Relaxed surfaces of Cu2LiSn (Fm-3m)

Miller indices refer to the conventional cell with roughly a = 6.1 Å. A slab's termination, or an adsorbate's site, needn't be the most stable one. Unless it was free, the lattice is the bulk crystal's, which may come from another functional.

A (110) slab (14 Cu, 7 Li and 7 Sn atoms), relaxed in r2SCAN:
28
Lattice="4.3506 0 0 0 6.1527 0 0 0 27.3318" pbc="T T F"
Sn 0 0 6.69
Li 0 3.076 6.973
Cu 2.175 1.247 7.467
Cu 2.175 4.906 7.467
Cu 0 1.376 9.042
Cu 0 4.776 9.042
Sn 2.175 3.076 9.293
Li 2.175 0 9.576
Li 0 3.076 11.375
Sn 0 0 11.45
Cu 2.175 1.585 11.539
Cu 2.175 4.568 11.539
Li 2.175 0 13.666
Cu 0 1.506 13.666
Sn 2.175 3.076 13.666
Cu 0 4.647 13.666
Cu 2.175 1.585 15.793
Cu 2.175 4.568 15.793
Sn 0 0 15.881
Li 0 3.076 15.957
Li 2.175 0 17.756
Sn 2.175 3.076 18.039
Cu 0 1.376 18.289
Cu 0 4.776 18.289
Cu 2.175 1.247 19.865
Cu 2.175 4.906 19.865
Li 0 3.076 20.359
Sn 0 0 20.641

A (331) slab (32 Cu, 16 Li and 16 Sn atoms), relaxed in r2SCAN:
64
Lattice="4.3506 0 0 0 18.9638 0 0 0 25.5722" pbc="T T F"
Li 0 2.775 7.06
Sn 0 18.832 7.511
Sn 2.175 9.34 7.599
Cu 0 10.758 7.758
Cu 2.175 1.206 7.853
Li 2.175 6.442 8.449
Cu 0 8.32 8.512
Cu 2.175 11.81 8.484
Li 0 15.967 8.472
Cu 2.175 17.767 8.473
Sn 2.175 3.55 8.745
Cu 2.175 14.332 9.115
Sn 0 12.944 9.264
Cu 0 4.709 9.378
Cu 0 1.95 9.579
Li 0 10.15 10.141
Cu 0 18.107 10.131
Li 2.175 0.562 10.19
Cu 2.175 8.436 10.174
Sn 2.175 16.42 10.627
Sn 0 6.928 10.694
Cu 2.175 5.293 10.902
Cu 0 14.881 11.068
Cu 2.175 2.729 11.309
Li 2.175 13.366 11.376
Li 0 3.913 11.739
Cu 0 12.07 11.857
Sn 2.175 10.449 11.962
Sn 0 1.05 12.095
Cu 2.175 18.374 12.382
Cu 0 8.938 12.488
Li 2.175 7.448 12.79
Li 0 17.005 12.782
Cu 2.175 15.515 13.085
Cu 0 6.079 13.19
Sn 2.175 4.44 13.478
Sn 0 14.004 13.61
Cu 2.175 12.383 13.715
Li 2.175 1.577 13.833
Li 0 11.088 14.197
Cu 0 2.76 14.263
Cu 2.175 9.572 14.505
Cu 0 0.196 14.671
Sn 0 8.034 14.945
Sn 2.175 17.526 14.878
Li 0 4.928 15.382
Cu 2.175 6.346 15.441
Li 2.175 14.303 15.432
Cu 0 16.017 15.398
Cu 2.175 3.54 15.994
Cu 2.175 0.78 16.194
Sn 2.175 11.509 16.309
Cu 0 10.122 16.457
Sn 0 1.94 16.827
Cu 0 6.686 17.099
Li 2.175 8.487 17.1
Cu 0 12.643 17.088
Cu 2.175 16.133 17.06
Li 0 18.011 17.123
Cu 0 4.284 17.719
Cu 2.175 13.695 17.814
Sn 0 15.113 17.973
Sn 2.175 5.621 18.061
Li 2.175 2.714 18.512

A (111) slab (16 Cu, 8 Li and 8 Sn atoms), relaxed in r2SCAN with the first 14 atoms held:
32
Lattice="4.3506 0 0 0 7.5354 0 0 0 28.489" pbc="T T F"
Cu 0 0 11.58
Cu 2.175 3.768 11.58
Sn 0 2.512 12.468
Sn 2.175 6.28 12.468
Cu 2.175 1.256 13.356
Cu 0 5.024 13.356
Li 0 0 14.244
Li 2.175 3.768 14.244
Cu 0 2.512 15.133
Cu 2.175 6.28 15.133
Sn 2.175 1.256 16.021
Sn 0 5.024 16.021
Cu 0 0 16.909
Cu 2.175 3.768 16.909
Li 0 2.483 7.229
Cu 2.175 1.267 8.273
Cu 0 5.053 8.277
Cu 2.175 6.306 8.421
Sn 2.175 3.757 8.79
Sn 0 0.047 8.918
Cu 0 2.578 9.83
Li 0 5.109 10.718
Li 2.175 1.187 10.754
Li 0 2.581 17.735
Li 2.175 6.194 17.771
Cu 2.175 1.189 18.659
Sn 2.175 3.72 19.571
Sn 0 0.011 19.699
Cu 0 4.997 20.068
Cu 0 2.501 20.216
Cu 2.175 6.25 20.212
Li 2.175 1.284 21.26

A (221) slab (20 Cu, 10 Li and 10 Sn atoms), relaxed in r2SCAN with the first 14 atoms held:
40
Lattice="4.3506 0 0 0 13.0518 0 0 0 24.5344" pbc="T T F"
Li 0 4.351 10.729
Sn 2.175 10.876 10.729
Cu 2.175 2.9 11.242
Cu 0 9.426 11.242
Sn 0 1.45 11.755
Li 2.175 7.976 11.755
Cu 2.175 0 12.267
Cu 0 6.526 12.267
Sn 2.175 5.076 12.78
Li 0 11.602 12.78
Cu 0 3.625 13.293
Cu 2.175 10.151 13.293
Li 2.175 2.175 13.805
Sn 0 8.701 13.805
Cu 2.175 1.281 7.393
Sn 0 12.924 7.475
Li 2.175 6.546 7.695
Cu 0 2.444 7.924
Cu 0 4.971 8.373
Cu 2.175 11.92 8.382
Sn 2.175 3.635 8.643
Li 0 10.142 8.558
Cu 2.175 8.675 9.425
Sn 0 7.291 9.509
Li 2.175 0.891 9.816
Cu 0 12.317 10.143
Cu 2.175 5.822 10.224
Cu 0 0.704 14.311
Cu 2.175 7.26 14.391
Li 0 5.635 14.719
Sn 2.175 12.286 15.025
Cu 0 10.903 15.11
Sn 0 2.891 15.892
Li 2.175 9.436 15.976
Cu 2.175 1.555 16.161
Cu 0 7.658 16.153
Cu 2.175 4.082 16.61
Li 0 13.032 16.839
Cu 0 5.245 17.142
Sn 2.175 6.653 17.059
